Relaxed structures from a DFT study of these cases:
- solid W(C12H10N3)2(NtBu)2 (C12H10N3 has SMILES c1ccc(N=N[N-]c2ccccc2)cc1); molecular crystal, 2 formula units per primitive cell
- gaseous W(C12H10N3)2(NtBu)2 (C12H10N3 has SMILES c1ccc(N=N[N-]c2ccccc2)cc1); 2 formula units per primitive cell

They can include metastable forms, forms that only their symmetry keeps from distorting, and reference structures, such as a clean host or a free molecule. Many lattices were held, and may come from another functional.

The crystal (WC32H38N8), relaxed in rev-vdW-DF2 with the lattice free:
{"group": "P-1", "cell": {"a": 8.408, "b": 9.882, "c": 19.306, "alpha": 89.27, "beta": 88.69, "gamma": 76.89}, "sites": [["C", "2i", 0.0339, 0.8707, 0.3577], ["C", "2i", 0.0463, 0.1524, 0.1843], ["C", "2i", 0.0473, 0.3756, 0.6835], ["C", "2i", 0.0607, 0.8749, 0.9341], ["C", "2i", 0.0927, 0.6187, 0.3551], ["C", "2i", 0.1023, 0.806, 0.863], ["C", "2i", 0.1086, 0.124, 0.68], ["C", "2i", 0.1322, 0.7421, 0.3754], ["C", "2i", 0.1472, 0.2476, 0.7013], ["C", "2i", 0.1517, 0.6467, 0.8705], ["C", "2i", 0.1588, 0.1683, 0.4664], ["C", "2i", 0.1709, 0.5851, 0.1359], ["C", "2i", 0.2146, 0.2057, 0.4021], ["C", "2i", 0.2184, 0.5691, 0.0661], ["C", "2i", 0.2278, 0.0394, 0.4964], ["C", "2i", 0.2368, 0.4839, 0.1845], ["C", "2i", 0.2585, 0.6496, 0.5789], ["C", "2i", 0.2815, 0.169, 0.9127], ["C", "2i", 0.282, 0.5223, 0.5457], ["C", "2i", 0.3245, 0.6566, 0.6449], ["C", "2i", 0.3353, 0.4512, 0.0455], ["C", "2i", 0.3437, 0.1134, 0.3676], ["C", "2i", 0.3514, 0.364, 0.1634], ["C", "2i", 0.3565, 0.9488, 0.4623], ["C", "2i", 0.3723, 0.4013, 0.5767], ["C", "2i", 0.4025, 0.3489, 0.0937], ["C", "2i", 0.4113, 0.9078, 0.0876], ["C", "2i", 0.4156, 0.9853, 0.3984], ["C", "2i", 0.417, 0.5353, 0.6757], ["C", "2i", 0.4383, 0.1514, 0.8679], ["C", "2i", 0.4405, 0.4087, 0.6415], ["C", "2i", 0.4545, 0.2917, 0.8365], ["H", "2i", 0.0199, 0.9884, 0.928], ["H", "2i", 0.0225, 0.2073, 0.2341], ["H", "2i", 0.0381, 0.1642, 0.0397], ["H", "2i", 0.0521, 0.6067, 0.8955], ["H", "2i", 0.0605, 0.2405, 0.4939], ["H", "2i", 0.0661, 0.9669, 0.373], ["H", "2i", 0.0742, 0.0396, 0.1949], ["H", "2i", 0.0808, 0.4713, 0.6991], ["H", "2i", 0.0819, 0.6778, 0.1533], ["H", "2i", 0.1535, 0.1792, 0.1588], ["H", "2i", 0.1588, 0.3049, 0.3779], ["H", "2i", 0.1654, 0.6481, 0.028], ["H", "2i", 0.1683, 0.8533, 0.9675], ["H", "2i", 0.1728, 0.5188, 0.3686], ["H", "2i", 0.1735, 0.2054, 0.8804], ["H", "2i", 0.1785, 0.5988, 0.8191], ["H", "2i", 0.1827, 0.0098, 0.5465], ["H", "2i", 0.1889, 0.7445, 0.5548], ["H", "2i", 0.2001, 0.4968, 0.2389], ["H", "2i", 0.2291, 0.5169, 0.4948], ["H", "2i", 0.242, 0.7384, 0.4051], ["H", "2i", 0.259, 0.2412, 0.73], ["H", "2i", 0.2622, 0.6154, 0.9018], ["H", "2i", 0.2732, 0.0691, 0.9366], ["H", "2i", 0.2792, 0.2454, 0.954], ["H", "2i", 0.2982, 0.9196, 0.119], ["H", "2i", 0.3433, 0.3427, 0.8091], ["H", "2i", 0.3745, 0.4387, 0.9911], ["H", "2i", 0.386, 0.3019, 0.5506], ["H", "2i", 0.4064, 0.8363, 0.0447], ["H", "2i", 0.4122, 0.8495, 0.4867], ["H", "2i", 0.4175, 0.0101, 0.0658], ["H", "2i", 0.4406, 0.7236, 0.2001], ["H", "2i", 0.4678, 0.5414, 0.7269], ["H", "2i", 0.4746, 0.3625, 0.8774], ["H", "2i", 0.4825, 0.084, 0.6285], ["H", "2i", 0.4889, 0.6852, 0.3336], ["H", "2i", 0.4927, 0.2556, 0.0779], ["N", "2i", 0.2077, 0.8898, 0.656], ["N", "2i", 0.2156, 0.9966, 0.6958], ["N", "2i", 0.2329, 0.8545, 0.8294], ["N", "2i", 0.3036, 0.7803, 0.6819], ["N", "2i", 0.3274, 0.2516, 0.2691], ["N", "2i", 0.4061, 0.1434, 0.3029], ["N", "2i", 0.4127, 0.2567, 0.2105], ["N", "2i", 0.4364, 0.0529, 0.8134], ["W", "2i", 0.3799, 0.9075, 0.775]]}

A free molecule (32 C, 38 H, 8 N and 1 W atoms), relaxed in rev-vdW-DF2:
79
pbc="F F F"
H 4.637 -0.392 -4.951
H 1.375 4.029 5.602
H -3.215 -3.522 -5.198
H 5.76 -2.546 2.529
H 5.617 0.511 -2.847
H 2.166 -0.696 -5.136
H -0.879 3.382 4.747
H 3.402 3.501 4.251
H -4.283 -1.949 -3.58
H -0.835 -4.188 -4.877
H 4.131 -1.003 3.623
H 5.181 -3.615 0.355
H 4.142 1.098 -0.927
H 0.691 -0.084 -3.221
H -1.089 2.212 2.553
H 3.187 2.319 2.072
H -2.968 -1.059 -1.656
H 0.477 -3.282 -2.966
H 1.931 -0.548 2.542
H 2.992 -3.141 -0.733
H -3.07 1.11 3.071
H -4.082 -0.257 3.61
H -4.026 0.187 1.878
H -0.566 -1.666 3.711
H -2.019 -1.343 4.705
H -0.992 0.011 4.149
H -3.372 -2.18 1.259
H -3.409 -2.66 2.984
H -1.937 -2.938 2.003
H -2.069 3.692 0.053
H -2.741 4.327 -1.481
H -1.035 3.791 -1.399
H -3.913 1.963 0.187
H -4.215 0.851 -1.176
H -4.627 2.58 -1.332
H -1.443 2.237 -3.36
H -3.161 2.73 -3.449
H -2.728 1.003 -3.287
N -1.418 -0.402 1.512
N -1.535 1.259 -0.872
C 3.986 -0.122 -4.117
C 1.277 3.518 4.643
C -2.644 -3.129 -4.354
C 4.795 -2.346 2.062
C 4.535 0.389 -2.936
C 2.604 -0.294 -4.219
C 0.017 3.152 4.165
C 2.412 3.223 3.882
C -3.239 -2.246 -3.45
C -1.31 -3.503 -4.171
C 3.884 -1.481 2.672
C 4.467 -2.948 0.842
C 3.719 0.726 -1.86
C 1.773 0.043 -3.153
C -0.11 2.497 2.942
C 2.302 2.564 2.66
C -2.512 -1.742 -2.375
C -0.568 -3.003 -3.104
C 2.653 -1.22 2.074
C 3.244 -2.694 0.229
C 2.327 0.562 -1.97
C 1.031 2.199 2.182
C -1.172 -2.118 -2.194
C 2.324 -1.831 0.852
N 1.443 0.838 -0.925
N 0.858 1.529 0.964
N -0.475 -1.583 -1.102
N 1.091 -1.495 0.29
N 1.854 1.548 0.081
N 0.639 -2.195 -0.705
C -3.43 0.106 2.799
C -1.405 -0.97 3.87
C -2.776 -2.249 2.182
C -2.055 3.585 -1.043
C -3.898 1.871 -0.909
C -2.454 2.024 -2.983
C -2.249 -0.858 2.587
C -2.487 2.162 -1.45
W -0.517 0.169 0.093

A free molecule (32 C, 38 H, 8 N and 1 W atoms), relaxed in rev-vdW-DF2:
79
pbc="F F F"
H -2.975 4.31 -4.318
H -4.086 -3.678 4.415
H 5.201 2.089 -4.256
H -3.396 4.71 3.531
H -4.535 3.634 -2.498
H -0.765 3.171 -4.542
H -5.24 -1.709 3.414
H -1.809 -4.312 3.612
H 3.662 3.936 -3.599
H 4.964 -0.152 -3.184
H -3.06 2.304 4.104
H -2.111 5.725 1.654
H -3.891 1.839 -0.896
H -0.134 1.358 -2.951
H -4.125 -0.369 1.638
H -0.705 -2.976 1.818
H 1.889 3.548 -1.897
H 3.196 -0.529 -1.465
H -1.432 0.931 2.805
H -0.504 4.345 0.343
H 3.881 -0.711 1.535
H 4.066 -0.956 3.3
H 3.148 0.449 2.677
H 1.501 -3.54 2.247
H 3.092 -3.328 3.026
H 2.906 -3.029 1.272
H 0.449 -1.869 3.922
H 1.165 -0.246 4.097
H 2.044 -1.681 4.707
H 0.041 -1.472 -3.852
H 1.102 -2.822 -4.356
H 1.807 -1.347 -3.631
H -1.334 -3.014 -2.387
H -0.537 -4.027 -1.152
H -0.312 -4.395 -2.891
H 2.963 -2.811 -1.836
H 2.239 -4.273 -2.557
H 1.97 -3.902 -0.829
N 1.231 -0.928 1.511
N 0.584 -1.62 -1.237
C -2.695 3.513 -3.627
C -3.598 -3.098 3.63
C 4.43 1.919 -3.503
C -2.682 4.106 2.968
C -3.572 3.13 -2.605
C -1.458 2.877 -3.75
C -4.244 -1.994 3.065
C -2.323 -3.449 3.183
C 3.567 2.954 -3.132
C 4.294 0.664 -2.905
C -2.496 2.758 3.286
C -1.958 4.675 1.915
C -3.224 2.125 -1.71
C -1.097 1.865 -2.864
C -3.63 -1.239 2.07
C -1.698 -2.707 2.183
C 2.573 2.747 -2.179
C 3.308 0.444 -1.946
C -1.59 1.985 2.564
C -1.053 3.915 1.182
C -1.981 1.478 -1.842
C -2.346 -1.598 1.62
C 2.442 1.484 -1.577
C -0.858 2.561 1.512
N -1.54 0.486 -0.966
N -1.677 -0.874 0.625
N 1.458 1.216 -0.616
N 0.002 1.721 0.805
N -2.392 -0.072 -0.162
N 0.88 2.244 0.003
C 3.379 -0.614 2.51
C 2.417 -2.929 2.252
C 1.393 -1.305 3.902
C 0.95 -2.037 -3.598
C -0.423 -3.584 -2.154
C 2.074 -3.461 -1.831
C 2.086 -1.453 2.535
C 0.811 -2.66 -2.196
W 0.323 -0.442 0.064
